Relaxed surfaces of Ta2GaC (P63/mmc)

Miller indices refer to the conventional cell with roughly a = 3.1 Å, c = 13.6 Å. A slab's termination, or an adsorbate's site, needn't be the most stable one. Unless it was free, the lattice is the bulk crystal's, which may come from another functional.

A (10-10) slab (6 C, 6 Ga and 12 Ta atoms), relaxed in r2SCAN:
24
Lattice="3.105 0 0 0 13.5717 0 0 0 23.8634" pbc="T T F"
Ga 1.553 3.393 7.584
Ta 0 1.314 8.551
Ta 0 5.471 8.551
C 1.553 6.826 9.12
C 1.553 13.532 9.12
Ta 0 7.92 10.137
Ta 0 12.438 10.137
Ga 0 3.393 10.31
Ga 1.553 10.179 10.794
Ta 1.553 1.257 11.069
Ta 1.553 5.529 11.069
C 0 0 11.932
C 0 6.786 11.932
Ta 1.553 8.043 12.794
Ta 1.553 12.315 12.794
Ga 1.553 3.393 13.069
Ga 0 10.179 13.554
Ta 0 1.134 13.726
Ta 0 5.652 13.726
C 1.553 0.04 14.744
C 1.553 6.746 14.744
Ta 0 8.1 15.313
Ta 0 12.257 15.313
Ga 1.553 10.179 16.279

A (10-10) slab with O added as an adsorbate (12 C, 12 Ga, 1 O and 24 Ta atoms), relaxed in r2SCAN with the first 32 atoms held:
49
Lattice="6.21 0 0 0 13.5717 0 0 0 23.8634" pbc="T T F"
Ga 1.553 3.393 6.334
Ga 4.658 3.393 6.334
Ta 0 1.314 7.301
Ta 3.105 1.314 7.301
Ta 0 5.471 7.301
Ta 3.105 5.471 7.301
C 1.553 6.826 7.87
C 4.658 6.826 7.87
C 1.553 13.532 7.87
C 4.658 13.532 7.87
Ta 0 7.92 8.887
Ta 3.105 7.92 8.887
Ta 0 12.438 8.887
Ta 3.105 12.438 8.887
Ga 0 3.393 9.06
Ga 3.105 3.393 9.06
Ga 1.553 10.179 9.544
Ga 4.658 10.179 9.544
Ta 1.553 1.257 9.819
Ta 4.658 1.257 9.819
Ta 1.553 5.529 9.819
Ta 4.658 5.529 9.819
C 0 0 10.682
C 3.105 0 10.682
C 0 6.786 10.682
C 3.105 6.786 10.682
Ta 1.553 8.043 11.544
Ta 4.658 8.043 11.544
Ta 1.553 12.315 11.544
Ta 4.658 12.315 11.544
Ga 1.553 3.393 11.819
Ga 4.658 3.393 11.819
Ga 0.01 10.167 12.353
Ga 3.095 10.167 12.353
Ta 0.003 1.152 12.468
Ta 3.102 1.152 12.468
Ta 3.119 5.64 12.463
Ta 6.196 5.64 12.463
C 1.553 6.704 13.417
C 1.553 0.057 13.488
C 4.658 0.076 13.489
C 4.657 6.738 13.495
Ta 0.032 8.061 14.103
Ta 3.073 8.061 14.103
Ta 3.126 12.298 14.062
Ta 6.189 12.298 14.062
Ga 4.658 10.21 14.982
Ga 1.552 10.439 15.219
O 1.552 8.559 15.463

A (10-10) slab with O added as an adsorbate (12 C, 12 Ga, 1 O and 24 Ta atoms), relaxed in r2SCAN with the first 32 atoms held:
49
Lattice="6.21 0 0 0 13.5717 0 0 0 23.8634" pbc="T T F"
Ga 1.553 3.393 6.334
Ga 4.658 3.393 6.334
Ta 0 1.314 7.301
Ta 3.105 1.314 7.301
Ta 0 5.471 7.301
Ta 3.105 5.471 7.301
C 1.553 6.826 7.87
C 4.658 6.826 7.87
C 1.553 13.532 7.87
C 4.658 13.532 7.87
Ta 0 7.92 8.887
Ta 3.105 7.92 8.887
Ta 0 12.438 8.887
Ta 3.105 12.438 8.887
Ga 0 3.393 9.06
Ga 3.105 3.393 9.06
Ga 1.553 10.179 9.544
Ga 4.658 10.179 9.544
Ta 1.553 1.257 9.819
Ta 4.658 1.257 9.819
Ta 1.553 5.529 9.819
Ta 4.658 5.529 9.819
C 0 0 10.682
C 3.105 0 10.682
C 0 6.786 10.682
C 3.105 6.786 10.682
Ta 1.553 8.043 11.544
Ta 4.658 8.043 11.544
Ta 1.553 12.315 11.544
Ta 4.658 12.315 11.544
Ga 1.553 3.393 11.819
Ga 4.658 3.393 11.819
Ga 0 10.119 12.345
Ga 3.105 10.167 12.303
Ta 0 1.157 12.462
Ta 3.105 1.152 12.465
Ta 3.105 5.623 12.455
Ta 0 5.654 12.464
C 1.549 6.731 13.436
C 4.661 6.731 13.436
C 1.56 0.073 13.478
C 4.65 0.073 13.478
Ta 3.105 8.074 13.992
Ta 0 12.311 14.04
Ta 3.105 12.286 14.058
Ta 0 7.797 14.587
Ga 1.524 10.167 14.882
Ga 4.686 10.167 14.882
O 0 7.089 16.167
